Relaxed structures: amorphous Ga15Te77Se8

A learned potential made each cell by melting and quenching, and DFT then relaxed it at 0 K.

A cell of the glass, with its volume free (Ga14Se8Te75), relaxed in r2SCAN+rVV10:
97
Lattice="14.9987 0 0 0 14.9987 0 0 0 14.9987" pbc="T T T"
Te 11.134 3.891 0.228
Te 4.761 13.668 0.222
Te 10.31 14.265 0.178
Ga 12.319 6.265 0.411
Te 8.055 4.704 0.699
Se 12.698 10.805 0.754
Ga 10.379 11.657 0.786
Te 4.133 2.942 0.999
Se 6.962 8.365 1.139
Te 14.811 6.382 1.236
Te 5.3 5.369 1.335
Ga 7 10.774 1.58
Te 10.864 8.001 1.815
Te 7.233 14.794 1.895
Te 13.604 2.549 2.106
Te 2.369 0.21 2.219
Te 0.873 12.839 2.186
Se 9.079 11.214 2.693
Te 4.855 11.459 2.916
Te 9.931 14.953 2.965
Te 8.814 6.916 3.4
Te 13.61 5.055 3.616
Te 0.431 9.512 3.704
Te 0.714 1.694 3.837
Te 10.05 2.748 3.779
Ga 6.205 13.446 3.899
Te 7.335 3.222 4.171
Te 2.909 8.15 4.398
Te 12.955 12.674 4.375
Te 3.917 3.874 4.932
Te 13.534 7.95 5.01
Te 10.66 5.583 5.139
Te 5.82 7.077 5.161
Se 5 0.169 5.287
Se 2.235 12.778 5.337
Ga 0.142 11.624 5.376
Te 12.884 1.676 5.75
Te 11.037 11.123 5.696
Te 6.556 9.847 5.853
Se 7.324 12.542 5.937
Ga 6.982 1.505 6.077
Te 9.158 0.04 6.586
Te 2.573 2.317 6.776
Te 8.541 5.252 7.003
Ga 5.347 13.52 7.024
Te 4.957 5.37 7.191
Te 2.462 8.063 7.17
Ga 14.858 8.489 7.243
Te 0.489 4.065 7.256
Te 14.309 14.874 7.421
Te 8.708 9.36 7.571
Te 3.341 11.947 7.581
Te 10.886 2.263 7.667
Se 14.775 10.893 7.658
Ga 12.367 11.251 7.895
Te 6.127 2.49 8.373
Te 12.216 13.738 8.844
Te 12.344 4.478 9.07
Ga 8.45 14.655 9.148
Te 10.046 5.989 9.201
Te 1.681 5.71 9.273
Te 5.795 14.812 9.301
Te 13.959 7.59 9.523
Te 11.671 9.245 9.52
Te 0.11 2.058 9.634
Te 5.927 7.31 9.591
Te 1.7 13.829 9.808
Te 7.818 10.445 9.995
Te 8.987 2.012 10.246
Te 9.488 12.649 10.442
Te 4.646 11.611 10.666
Te 3.487 7.856 10.846
Te 1.905 11.465 11.26
Te 6.99 5.219 11.468
Te 1.181 3.947 11.616
Te 14.776 14.979 11.642
Te 11.227 1.189 11.75
Te 4.249 4.232 11.703
Te 13.143 11.515 11.878
Te 11.85 3.73 12.458
Te 9.36 6.83 12.688
Te 4.935 9.602 12.71
Te 4.689 0.117 12.819
Te 12.226 7.373 12.974
Te 7.694 3.027 13.526
Ga 12.003 9.942 13.529
Ga 5.057 2.566 13.581
Te 1.361 7.193 13.706
Se 9.577 10.46 13.783
Te 1.071 0.803 14.134
Te 6.665 11.907 14.152
Ga 13.849 12.438 14.223
Te 1.425 12.124 14.525
Ga 8.986 8.292 14.839
Te 0.258 3.406 14.855
Te 13.072 14.881 14.859
Te 3.709 7.668 14.951

A cell of the glass, with its volume free (Ga16Se8Te79), relaxed in r2SCAN+rVV10:
103
Lattice="15.3458 0 0 0 15.3458 0 0 0 15.3458" pbc="T T T"
Ga 1.345 6.034 0.608
Te 14.167 7.064 0.603
Te 5.081 4.86 0.709
Te 3.465 11.758 0.722
Te 6.367 14.962 0.7
Te 14.667 11.417 0.755
Te 6.644 8.749 0.885
Te 10.714 9.323 0.883
Te 2.683 14.67 1.317
Te 12.303 1.095 1.422
Te 15.052 15.29 1.454
Te 1.303 3.802 2.007
Se 8.987 6.041 2.012
Te 2.764 7.645 2.089
Ga 6.509 6.517 2.224
Ga 12.832 10.266 2.17
Te 10.905 13.825 2.712
Te 4.535 2.945 2.777
Te 9.284 2.133 2.883
Te 6.796 11.191 3.072
Te 13.957 8.096 3.183
Te 9.5 8.308 3.273
Te 3.715 11.242 3.407
Te 6.829 14.013 3.613
Ga 9.953 4.528 3.736
Te 12.64 4.976 3.707
Te 0.803 11.097 4.128
Te 12.642 12.139 4.094
Te 1.534 5.649 4.172
Te 6.96 2.367 4.293
Te 12.889 2.218 4.477
Ga 3.965 4.834 4.767
Te 6.096 6.37 4.779
Te 3.747 0.152 4.887
Te 9.246 14.01 5.035
Te 15.04 15.1 5.021
Te 9.923 10.939 5.486
Te 3.751 8.261 5.64
Te 7.134 10.484 5.757
Te 1.639 1.59 5.87
Se 9.549 5.106 6.036
Ga 11.767 6.017 6.111
Te 11.989 8.677 6.264
Te 1.095 9.242 6.274
Te 0.779 12.928 6.44
Te 4.154 13.574 6.934
Se 3.822 3.834 7.05
Te 12.85 2.527 7.323
Te 9.993 2.221 7.571
Te 6.823 14.282 7.685
Te 6.652 1.684 7.836
Te 1.849 5.216 7.977
Te 13.425 5.177 8.007
Ga 4.528 8.6 8.117
Te 7.105 8.079 8.237
Te 6.341 5.349 8.257
Te 10.594 14.95 8.325
Ga 11.701 8.737 8.923
Te 1.487 10.565 9.034
Te 4.282 10.965 9.205
Te 7.507 10.79 9.385
Te 1.295 14.031 9.444
Te 11.19 11.266 9.507
Te 9.967 6.922 9.595
Te 3.023 7.053 9.75
Te 14.139 7.989 9.703
Te 1.994 1.278 10.275
Ga 6.101 2.14 10.425
Ga 5.095 5.56 10.559
Te 14.056 14.273 10.68
Te 14.875 2.37 10.84
Te 13.767 11.509 10.788
Se 8.091 3.544 10.909
Te 9.482 14.758 10.895
Se 4.253 3.418 11.172
Se 11.721 3.212 11.36
Ga 11.226 5.705 11.441
Te 6.014 15.068 11.472
Ga 9.642 1.924 11.709
Te 8.893 10.983 11.767
Te 1.424 11.471 11.858
Te 13.592 6.653 12.049
Te 6.261 6.842 12.504
Te 11.769 14.334 12.843
Ga 7.794 4.841 13
Te 1.298 8.966 13.075
Te 12.214 9.458 13.245
Ga 14.933 1.867 13.434
Te 1.746 5.337 13.472
Se 10.083 5.681 13.627
Te 6.669 11.444 13.566
Te 4.989 0.855 13.726
Ga 11.189 3.507 13.773
Te 2.627 14.587 13.901
Se 9.602 1.736 14.14
Te 14.665 14.633 14.055
Te 1.937 2.723 14.303
Te 11.127 11.889 14.278
Ga 14.538 9.379 14.567
Te 8.215 13.459 14.714
Te 7.369 3.287 15.046
Te 4.044 8.962 15.145
Te 13.367 3.277 15.18

A cell of the glass, with its volume free (Ga14Se8Te75), relaxed in r2SCAN+rVV10:
97
Lattice="15.0152 0 0 0 15.0152 0 0 0 15.0152" pbc="T T T"
Te 13.37 12.902 0.225
Te 4.472 7.268 0.912
Te 1.094 6.199 1.104
Te 7.67 2.968 1.44
Te 0.909 10.595 1.609
Te 10.065 13.833 1.559
Te 11.39 8.795 1.847
Ga 7.475 14.138 1.814
Te 7.696 6.843 1.962
Te 13.872 5.015 2.316
Te 4.378 11.408 2.277
Te 1.247 14.722 2.314
Te 13.467 0.029 2.364
Te 7.052 11.581 2.537
Te 2.416 2.173 2.747
Ga 4.354 8.868 3.01
Se 4.185 5.071 3.236
Te 10.165 6.778 3.28
Te 6.718 1.077 3.475
Ga 2.148 6.282 3.585
Te 12.294 10.832 3.592
Te 10.884 2.391 3.786
Te 14.959 9.738 4.056
Te 6.68 8.286 4.183
Se 2.609 8.402 4.6
Te 0.276 4.935 4.919
Ga 8.935 1.103 5.017
Ga 5.58 5.969 4.995
Te 9.338 13.482 5.071
Te 1.89 12.952 5.304
Te 1.958 2.629 5.449
Se 7.324 4.512 5.692
Te 12.236 7.076 5.834
Te 6.075 14.002 5.824
Ga 11.643 9.607 5.937
Te 14.439 0.355 5.966
Te 12.519 2.498 6.04
Te 12.669 13.131 6.011
Se 9.267 9.947 6.105
Se 5.521 10.187 6.3
Te 3.512 14.911 6.454
Se 4.539 6.441 7.219
Ga 9.073 12.055 7.265
Te 14.72 7.674 7.39
Te 8.628 2.024 7.45
Te 13.395 10.815 7.525
Ga 5.991 8.354 7.724
Te 2.24 11.451 7.681
Ga 6.212 4.702 7.813
Te 8.547 7.815 8.012
Te 6.447 12.174 8.025
Te 10.981 0.9 8.231
Te 11.34 5.356 8.49
Te 5.02 2.499 8.64
Te 14.885 3.357 8.651
Ga 13.86 5.782 8.984
Te 2.093 8.405 9.083
Te 0.582 12.907 9.383
Te 10.567 11.872 9.462
Te 7.767 5.642 9.746
Te 1.86 0.287 9.871
Te 2.926 3.511 10.108
Te 5.25 9.194 10.14
Te 7.108 14.36 10.115
Te 7.94 10.261 10.537
Te 9.905 14.391 10.545
Ga 13.56 2.371 10.718
Te 11.336 7.978 10.722
Te 11.289 3.786 10.945
Te 13.151 14.81 11.133
Se 13.762 7.006 11.2
Te 5.508 6.703 11.388
Te 1.475 9.451 11.581
Te 3.261 11.793 11.798
Te 3.847 14.807 11.817
Te 7.57 2.395 12.29
Te 7.273 12.241 12.402
Ga 12.994 5.106 12.55
Te 2.607 7.011 12.52
Te 4.147 4.276 12.595
Te 0.017 3.415 12.675
Te 13.365 10.877 13.018
Te 11.042 9.312 13.129
Te 1.204 12.443 13.64
Ga 12.681 14.936 13.72
Te 8.54 4.456 13.893
Te 2.354 0.074 14.144
Te 10.065 0.229 14.179
Te 4.775 9.606 14.311
Ga 6.472 1.589 14.562
Te 7.393 10.145 14.582
Te 11.122 3.082 14.694
Te 3.967 2.619 14.806
Te 14.849 8.811 14.808
Te 12.098 5.856 14.865
Se 6.165 14.264 14.85
Te 13.917 1.934 15.002

A cell of the glass, with its volume free (Ga16Se8Te79), relaxed in r2SCAN+rVV10:
103
Lattice="15.2801 0 0 0 15.2801 0 0 0 15.2801" pbc="T T T"
Te 10.052 9.84 0.381
Te 1.152 4.274 0.516
Te 8.04 12.606 0.487
Te 12.759 3.617 0.57
Te 1.603 12.209 0.606
Te 6.166 0.947 0.729
Ga 7.15 3.443 0.999
Te 14.549 9.855 1.132
Te 3.647 9.829 1.437
Te 2.117 7.489 1.465
Te 12.002 13.25 1.508
Te 2.074 0.949 1.803
Ga 12.136 10.659 1.759
Te 5.153 12.81 1.824
Te 5.283 5.11 1.885
Ga 9.853 1.305 2.181
Te 8.123 9.299 2.385
Ga 2.735 13.845 2.581
Se 8.71 3.467 2.828
Se 8.048 15.138 2.945
Te 14.088 0.897 3.034
Se 14.077 6.689 3.007
Te 12.931 4.371 3.214
Te 14.169 13.415 3.26
Ga 4.285 3.93 4.078
Te 6.448 11.702 4.137
Te 11.57 1.181 4.168
Se 4.975 1.652 4.216
Ga 7.373 1.84 4.157
Te 1.757 4.56 4.245
Se 11.974 10.157 4.15
Te 3.25 10.291 4.295
Ga 9.758 9.057 4.386
Ga 12.551 7.715 4.516
Se 10.391 6.783 4.604
Te 0.863 8.974 4.751
Te 1.99 13.488 5.101
Te 4.737 7.638 5.193
Ga 2.229 6.838 5.536
Te 1.126 0.839 5.683
Te 9.794 12.638 5.858
Te 5.531 13.608 5.976
Te 14.219 4.017 6.237
Te 7.954 5.009 6.285
Te 5.151 5.04 6.357
Te 8.498 10.231 6.447
Te 8.253 2.22 6.646
Te 11.481 3.739 6.851
Te 13.565 8.276 6.984
Te 8.009 14.146 7.254
Te 5.204 1.821 7.463
Te 13.972 13.556 7.489
Ga 14.79 6.036 7.814
Te 12.6 0.638 7.866
Se 1.873 6.271 7.897
Te 4.709 10.898 7.947
Te 2.324 1.717 8.033
Te 11.131 7.911 8.35
Te 5.797 8.411 8.512
Te 1.331 11.301 8.76
Ga 11.35 5.323 8.871
Te 12.46 11.81 8.97
Te 3.61 14.475 9.425
Te 14.169 2.004 9.67
Te 8.917 10.993 9.743
Te 5.635 2.582 10.112
Te 5.894 5.349 10.176
Te 13.697 5.392 10.191
Te 14.51 10.144 10.159
Te 5.454 12.39 10.15
Te 2.217 7.959 10.484
Te 9.53 4.747 10.618
Te 10.08 2.057 10.716
Te 1.454 13.313 10.711
Te 9.549 13.417 11.024
Ga 3.59 5.791 11.309
Te 12.38 7.757 11.295
Te 8.811 8.716 11.321
Te 6.007 8.622 11.37
Te 2.051 3.692 11.553
Te 12.522 1.836 11.959
Te 7.24 14.654 12.054
Te 12.395 13.788 12.742
Te 2.506 9.553 12.843
Te 0.619 0.581 12.891
Te 11.906 11.03 13.169
Te 0.511 5.34 13.282
Te 14.624 10.323 13.546
Te 6.894 11.339 13.624
Se 4.332 6.136 13.668
Te 4.545 2.13 13.852
Te 7.677 4.295 13.887
Te 11.329 5.264 14.07
Te 13.088 7.491 14.066
Ga 2.308 7.351 14.152
Te 3.613 13.338 14.232
Te 6.309 8.817 14.548
Ga 8.108 15.024 14.528
Ga 2.595 0.467 14.59
Te 8.841 6.669 14.679
Te 14.264 14.411 14.723
Te 10.289 1.064 14.94
Ga 3.714 4.297 15.188

A cell of the glass, with its volume free (Ga14Se8Te75), relaxed in r2SCAN+rVV10:
97
Lattice="15.0066 0 0 0 15.0066 0 0 0 15.0066" pbc="T T T"
Te 11.472 13.393 0.125
Te 14.161 14.576 0.146
Te 2.098 0.627 0.336
Ga 9.674 7.036 0.324
Se 13.876 7.266 0.279
Te 12.792 2.104 0.519
Te 6.296 9.055 0.551
Te 10.431 9.626 0.562
Te 7.605 13.386 0.632
Te 7.014 2.395 0.702
Se 0.018 4.033 1.21
Te 11.367 5.388 1.375
Te 2.819 6.713 1.353
Ga 4.883 3.497 1.712
Te 7.444 6.769 1.692
Te 6.993 0.279 2.557
Te 14.766 8.08 2.608
Te 13.062 10.707 2.711
Te 9.332 4.265 2.942
Te 3.23 1.743 2.973
Te 2.566 10.654 2.962
Te 11.559 13.08 3.06
Ga 0.981 3.196 3.235
Te 11.987 2.422 3.509
Te 8.446 10.512 3.485
Te 5.338 5.164 3.656
Te 0.336 12.144 3.696
Te 14.475 1.017 3.812
Te 13.929 6.078 4.303
Te 10.107 8.379 4.319
Te 6.065 9.345 4.444
Te 3.236 13.02 4.643
Se 1.174 4.999 4.796
Te 4.148 3.305 5.39
Te 7.467 13.116 5.383
Te 9.904 5.325 5.54
Te 2.774 8.918 5.453
Te 6.999 2.164 5.757
Te 11.263 12.356 6.205
Te 9.586 0.763 6.31
Te 11.324 2.955 6.358
Ga 10.543 9.833 6.419
Te 14.892 0.492 6.498
Ga 6.729 10.817 6.455
Ga 3.035 11.272 6.6
Te 2.835 0.291 6.71
Te 6.267 6.672 6.7
Te 14.653 9.27 6.653
Te 6.072 14.958 7.13
Se 8.562 10.047 7.874
Se 2.994 7.675 8.045
Te 12.255 8.799 8.125
Se 4.989 11.294 8.075
Te 1.009 11.732 8.151
Te 1.4 3.787 8.314
Ga 7.873 7.754 8.379
Te 5.806 4.599 8.549
Te 14.328 5.546 8.475
Ga 0.628 7.834 8.672
Te 10.005 6.256 8.799
Te 12.506 11.944 8.789
Te 2.241 14.186 9.151
Ga 4.264 9.285 9.346
Te 8.856 3.737 9.388
Te 12.018 14.699 9.35
Te 9.147 13.802 9.598
Te 11.382 2.859 10.296
Se 4.187 2.35 10.434
Te 6.408 8.315 10.551
Te 5.767 13.928 10.648
Ga 2.414 3.99 10.69
Ga 5.409 5.864 10.84
Te 0.068 8.946 11.101
Te 10.037 11.544 11.058
Te 2.868 10.577 11.157
Te 7.808 0.698 11.346
Se 3.109 6.127 11.444
Te 14.283 12.061 11.561
Te 12.29 8.2 11.757
Te 13.114 14.694 11.902
Te 0.463 3.008 12.266
Te 13.799 5.484 12.381
Te 5.451 2.374 12.712
Te 7.011 4.786 12.692
Te 7.713 11.639 12.65
Te 11.46 4.128 12.755
Te 9.183 7.251 12.752
Te 4.226 14.126 12.984
Te 4.129 9.107 13.224
Ga 8.326 9.479 13.879
Ga 12.624 9.131 14.193
Te 14.146 11.297 14.325
Te 1.691 8.312 14.414
Ga 1.566 3.098 14.638
Te 3.731 4.675 14.642
Te 10.265 0.869 14.894
Te 5.134 12.325 14.868

A cell of the glass, with its volume free (Ga16Se8Te79), relaxed in r2SCAN+rVV10:
103
Lattice="15.237 0 0 0 15.237 0 0 0 15.237" pbc="T T T"
Te 11.574 8.68 0.032
Te 6.401 0.957 0.453
Te 1.597 11.418 0.704
Ga 0.332 0.205 0.948
Te 14.658 2.724 1.144
Te 8.831 11.293 1.202
Ga 12.188 13.984 1.32
Te 5.128 13.792 1.408
Te 1.368 5.901 1.568
Te 9.834 7.247 1.574
Ga 12.013 2.7 1.819
Te 8.948 0.651 1.9
Te 7.711 4.643 2.094
Te 7.558 9.002 2.168
Se 12.956 11.93 2.198
Te 3.7 3.503 2.487
Te 2.849 8.038 2.616
Te 0.374 9.537 2.67
Te 4.732 10.848 2.794
Ga 10.814 11.122 2.947
Te 12.53 5.006 3.017
Te 5.338 5.698 3.066
Te 0.352 14.178 3.213
Te 11.714 0.52 3.269
Te 5.539 1.594 3.269
Te 11.465 8.672 3.72
Te 14.877 3.357 3.935
Te 7.592 13.42 3.982
Te 1.618 1.081 4.436
Te 8.797 3.525 4.411
Te 10.027 12.669 5.044
Te 0.569 10.57 5.271
Te 3.628 11.039 5.283
Te 10.792 5.254 5.38
Te 4.199 13.903 5.598
Te 7.544 7.214 5.723
Te 8.017 9.961 5.656
Te 13.041 9.634 6.068
Te 7.908 0.197 6.189
Te 5.407 1.381 6.225
Te 4.857 7.248 6.434
Ga 0.063 0.889 6.566
Te 13.679 6.963 6.639
Te 13.641 14.009 6.65
Te 13.98 3.117 6.945
Te 2.624 4.206 7.344
Te 11.382 0.471 7.671
Ga 3.177 14.159 8.014
Te 9.365 5.992 8.139
Te 5.158 4.817 8.199
Te 1.72 8.376 8.243
Te 7.756 10.26 8.418
Te 8.823 2.092 8.501
Se 1.393 0.551 8.568
Te 1.773 12.023 8.591
Ga 4.317 8.638 8.673
Ga 15.148 13.807 8.823
Te 10.559 8.42 8.944
Te 5.171 11.098 8.876
Ga 12.677 6.918 9.132
Se 11.496 4.695 9.284
Te 1.183 5.866 9.272
Te 9.962 13.37 9.324
Te 5.163 0.085 9.427
Se 13.134 10.741 9.572
Te 14.317 3.029 9.805
Ga 12.642 1.043 9.969
Te 4.135 2.635 10.283
Ga 9.155 0.435 10.459
Te 5.462 7.292 10.587
Ga 12.114 12.58 10.717
Se 13.862 14.305 10.841
Te 14.182 7.163 11.268
Te 8.152 4.37 11.361
Ga 14.342 9.81 11.411
Ga 10.739 3.952 11.561
Se 11.036 1.425 11.734
Te 3.062 5.525 11.728
Te 1.707 10.179 11.768
Te 8.523 12.034 11.762
Te 5.144 9.609 12.209
Te 5.21 13.817 12.204
Te 8.329 9.206 12.367
Te 7.64 15.182 12.518
Te 1.039 1.54 12.576
Te 10.812 8.036 12.66
Te 5.392 2.417 12.871
Te 11.073 11.88 13.02
Te 1.943 12.819 12.96
Te 1.056 4.19 13.231
Te 7.6 5.949 13.572
Se 13.603 10.585 13.614
Te 12.096 4.603 13.658
Te 4.942 4.934 14.044
Ga 1.897 9.195 14.264
Ga 14.953 12.373 14.376
Te 5.924 12.238 14.484
Te 4.385 8.48 14.639
Te 2.467 0.328 14.665
Se 13.824 14.495 14.748
Te 15.232 7.547 15.01
Te 10.275 3.038 15.162
Te 9.977 14.083 15.156
